Relaxed crystal structures

Gd2AlGe6 (C2/m), relaxed in r2SCAN:
{"group": "C2/m", "cell": {"a": 8.309, "b": 8.593, "c": 10.536, "beta": 101.84}, "sites": [["Gd", "8j", 0.0882, 0.2474, 0.3377], ["Al", "4i", 0.1981, 0, 0.8012], ["Ge", "4i", 0.0704, 0, 0.1163], ["Ge", "4i", 0.1471, 0, 0.5597], ["Ge", "4i", 0.3643, 0, 0.4146], ["Ge", "4i", 0.4913, 0, 0.1169], ["Ge", "8j", 0.2185, 0.2869, 0.8836]]}

GdAl4 (Imma), relaxed in r2SCAN:
{"group": "Imma", "cell": {"a": 4.404, "b": 6.3, "c": 13.708}, "sites": [["Gd", "4e", 0, 0.25, 0.1131], ["Al", "4e", 0, 0.25, 0.8869], ["Al", "4b", 0, 0, 0.5], ["Al", "8h", 0, 0.9623, 0.3021]]}

GdAl2Ge2 (P-3m1), relaxed in r2SCAN:
{"group": "P-3m1", "cell": {"a": 4.242, "c": 6.732}, "sites": [["Gd", "1a", 0, 0, 0], ["Al", "2d", "1/3", "2/3", 0.6416], ["Ge", "2d", "1/3", "2/3", 0.2616]]}

GdAl3Ge (P3m1), relaxed in r2SCAN:
{"group": "P3m1", "cell": {"a": 4.252, "c": 6.954}, "sites": [["Gd", "1a", 0, 0, 0], ["Ge", "1b", "1/3", "2/3", 0.2501], ["Al", "1b", "1/3", "2/3", 0.6392], ["Al", "1c", "2/3", "1/3", 0.3692], ["Al", "1c", "2/3", "1/3", 0.7456]]}

Gd3Al11 (Immm), relaxed in r2SCAN:
{"group": "Immm", "cell": {"a": 4.334, "b": 9.839, "c": 12.772}, "sites": [["Gd", "2a", 0, 0, 0], ["Gd", "4i", 0, 0, 0.3153], ["Al", "2d", 0.5, 0, 0.5], ["Al", "4h", 0, 0.2092, 0.5], ["Al", "8l", 0, 0.3688, 0.335], ["Al", "8l", 0, 0.2756, 0.1353]]}

Gd2Al7 (Imma), relaxed in r2SCAN:
{"group": "Imma", "cell": {"a": 4.333, "b": 6.204, "c": 25.69}, "sites": [["Gd", "4e", 0, 0.25, 0.0588], ["Gd", "4e", 0, 0.25, 0.8225], ["Al", "4e", 0, 0.25, 0.9413], ["Al", "4e", 0, 0.25, 0.1776], ["Al", "4b", 0, 0, 0.5], ["Al", "8h", 0, -0.0105, 0.3862], ["Al", "8h", 0, 0.0363, 0.2788]]}

GdAl4 (I4/mmm), relaxed in r2SCAN:
{"group": "I4/mmm", "cell": {"a": 4.182, "c": 11.411}, "sites": [["Gd", "2a", 0, 0, 0], ["Al", "4d", 0, 0.5, 0.25], ["Al", "4e", 0, 0, 0.3905]]}
